Relaxed structures from a DFT study of the Σ3 (112)[1-10] symmetric tilt grain boundary in fcc Rh

They can include metastable forms and reference structures, such as a clean host or a free molecule. Learned potentials proposed many of the starting structures, and made any amorphous part.

One form of the boundary (Rh32), relaxed in r2SCAN:
{"group": "Pnma", "cell": {"a": 6.583, "b": 2.687, "c": 25.238}, "sites": [["Rh", "4c", 0.0002, 0.25, 0.046], ["Rh", "4c", 0.0002, 0.25, 0.8615], ["Rh", "4c", 0.01, 0.75, 0.7711], ["Rh", "4c", 0.1651, 0.25, 0.3944], ["Rh", "4c", 0.1669, 0.75, 0.3034], ["Rh", "4c", 0.1674, 0.75, 0.486], ["Rh", "4c", 0.1675, 0.25, 0.5783], ["Rh", "4c", 0.1708, 0.75, 0.6719]]}

The boundary's supercell (Rh128), relaxed in r2SCAN:
128
Lattice="5.3749 6.5829 0 -5.3749 6.5829 0 0 0 25.2378" pbc="T T T"
Rh -0.673 3.845 0.392
Rh 2.014 3.845 0.392
Rh -0.673 10.428 0.392
Rh 2.014 10.428 0.392
Rh 0.671 1.644 1.225
Rh -2.017 8.227 1.225
Rh 0.671 8.227 1.225
Rh 3.358 8.227 1.225
Rh -3.361 6.057 2.071
Rh -0.673 6.057 2.071
Rh 2.014 6.057 2.071
Rh 4.702 6.057 2.071
Rh -2.016 3.835 2.688
Rh 0.671 3.835 2.688
Rh -2.016 10.418 2.688
Rh 0.671 10.418 2.688
Rh -0.673 1.706 3.507
Rh -3.36 8.289 3.507
Rh -0.673 8.289 3.507
Rh 2.015 8.289 3.507
Rh -3.359 4.996 4.572
Rh -0.672 4.996 4.572
Rh 2.016 4.995 4.572
Rh -0.672 11.579 4.572
Rh -4.703 7.125 5.39
Rh -2.015 7.125 5.39
Rh 0.672 7.125 5.39
Rh 3.36 7.125 5.39
Rh -0.671 2.763 6.007
Rh 2.017 2.763 6.008
Rh -0.671 9.346 6.008
Rh 2.017 9.346 6.008
Rh -2.014 4.932 6.854
Rh 0.673 4.932 6.854
Rh 3.36 4.932 6.854
Rh 0.673 11.515 6.854
Rh -3.358 7.132 7.686
Rh -0.671 7.133 7.686
Rh 2.017 7.133 7.686
Rh 4.704 7.133 7.686
Rh -2.014 2.743 8.37
Rh 0.673 2.743 8.37
Rh -2.014 9.326 8.37
Rh 0.673 9.326 8.37
Rh -3.358 4.931 9.188
Rh -0.67 4.931 9.188
Rh 2.017 4.931 9.188
Rh -0.67 11.514 9.187
Rh -4.702 7.125 10
Rh -2.014 7.125 10
Rh 0.673 7.125 10
Rh 3.361 7.125 10
Rh -0.67 2.745 10.697
Rh 2.017 2.745 10.697
Rh -0.67 9.328 10.697
Rh 2.017 9.328 10.697
Rh -2.014 4.939 11.51
Rh 0.674 4.939 11.51
Rh 3.361 4.939 11.51
Rh 0.673 11.522 11.51
Rh -3.358 7.127 12.327
Rh -0.67 7.127 12.327
Rh 2.017 7.127 12.327
Rh 4.705 7.127 12.327
Rh -2.014 2.738 13.011
Rh 0.673 2.738 13.011
Rh -2.014 9.32 13.011
Rh 0.673 9.32 13.011
Rh -3.358 4.939 13.844
Rh -0.671 4.939 13.844
Rh 2.017 4.939 13.844
Rh -0.671 11.522 13.844
Rh -4.702 7.109 14.69
Rh -2.014 7.108 14.69
Rh 0.673 7.109 14.69
Rh 3.361 7.109 14.69
Rh -0.671 2.747 15.307
Rh 2.016 2.747 15.307
Rh -0.671 9.33 15.307
Rh 2.016 9.33 15.307
Rh -2.015 4.877 16.126
Rh 0.673 4.877 16.126
Rh 3.36 4.877 16.126
Rh 0.673 11.46 16.126
Rh 0.672 1.587 17.191
Rh -2.016 8.17 17.191
Rh 0.672 8.17 17.191
Rh 3.359 8.17 17.191
Rh -3.36 6.041 18.009
Rh -0.672 6.041 18.009
Rh 2.015 6.041 18.009
Rh 4.703 6.041 18.009
Rh -2.017 3.82 18.627
Rh 0.671 3.82 18.627
Rh -2.017 10.403 18.627
Rh 0.671 10.402 18.626
Rh -0.673 1.651 19.473
Rh -3.36 8.234 19.473
Rh -0.673 8.234 19.473
Rh 2.014 8.234 19.473
Rh -4.704 6.033 20.305
Rh -2.017 6.033 20.305
Rh 0.671 6.033 20.305
Rh 3.358 6.033 20.305
Rh -0.673 3.84 20.989
Rh 2.014 3.84 20.989
Rh -0.673 10.423 20.989
Rh 2.014 10.422 20.989
Rh 0.67 1.652 21.806
Rh -2.017 8.235 21.806
Rh 0.67 8.235 21.806
Rh 3.358 8.235 21.806
Rh -3.361 6.041 22.619
Rh -0.673 6.041 22.619
Rh 2.014 6.041 22.619
Rh 4.702 6.041 22.619
Rh -2.017 3.838 23.316
Rh 0.67 3.838 23.316
Rh -2.017 10.421 23.316
Rh 0.67 10.421 23.316
Rh -0.673 1.644 24.129
Rh -3.361 8.227 24.129
Rh -0.674 8.227 24.129
Rh 2.014 8.227 24.129
Rh -4.705 6.039 24.946
Rh -2.017 6.039 24.946
Rh 0.67 6.039 24.946
Rh 3.358 6.039 24.946

The cleaved cell (Rh32), relaxed in r2SCAN:
32
Lattice="2.6874 0 0 0 6.5829 0 0 0 38.2378" pbc="T T F"
Rh 2.013 5.005 7.126
Rh 0.669 0.559 7.847
Rh 2.013 2.735 8.49
Rh 0.669 4.935 9.34
Rh 2.013 0.573 10.137
Rh 0.669 2.756 10.845
Rh 2.013 4.938 11.634
Rh 0.669 0.546 12.435
Rh 2.013 2.754 13.169
Rh 0.669 4.95 13.974
Rh 2.013 0.555 14.774
Rh 0.669 2.742 15.477
Rh 2.013 4.951 16.308
Rh 0.669 0.535 17.148
Rh 2.013 2.756 17.775
Rh 0.669 4.884 18.583
Rh 0.669 1.593 19.654
Rh 2.013 6.048 20.463
Rh 0.669 3.826 21.09
Rh 2.013 1.66 21.93
Rh 0.669 6.033 22.761
Rh 2.013 3.846 23.464
Rh 0.669 1.658 24.264
Rh 2.013 6.045 25.069
Rh 0.669 3.838 25.802
Rh 2.013 1.647 26.604
Rh 0.669 6.048 27.393
Rh 2.013 3.864 28.101
Rh 0.669 1.644 28.897
Rh 2.013 6.027 29.747
Rh 0.669 3.851 30.391
Rh 2.013 1.714 31.112

The cleaved cell (Rh32, net moment 1.9 μB), relaxed in r2SCAN with forces of up to 0.20 eV/Å left:
32
Lattice="2.6874 0 0 0 6.5829 0 0 0 38.2378" pbc="T T F"
Rh 1.971 0.421 7.111
Rh 0.627 2.559 7.835
Rh 1.971 4.733 8.484
Rh 0.627 0.348 9.324
Rh 1.971 2.571 10.121
Rh 0.627 4.755 10.84
Rh 1.971 0.355 11.623
Rh 0.627 2.547 12.418
Rh 1.971 4.749 13.159
Rh 0.627 0.36 13.965
Rh 1.971 2.558 14.763
Rh 0.627 4.75 15.487
Rh 1.971 0.368 16.278
Rh 0.627 2.56 17.115
Rh 1.971 4.744 17.811
Rh 0.627 0.351 18.553
Rh 1.971 2.507 19.552
Rh 0.627 4.777 20.07
Rh 0.627 0.638 21.074
Rh 0.627 3.039 22.031
Rh 1.971 5.31 22.315
Rh 1.971 1.147 23.339
Rh 1.971 3.551 24.341
Rh 0.627 5.822 24.62
Rh 0.627 1.652 25.644
Rh 0.627 4.054 26.649
Rh 1.971 6.32 26.89
Rh 1.971 2.11 27.935
Rh 1.971 4.594 28.91
Rh 0.627 0.275 29.283
Rh 0.627 2.716 30.122
Rh 0.627 5.107 31.126
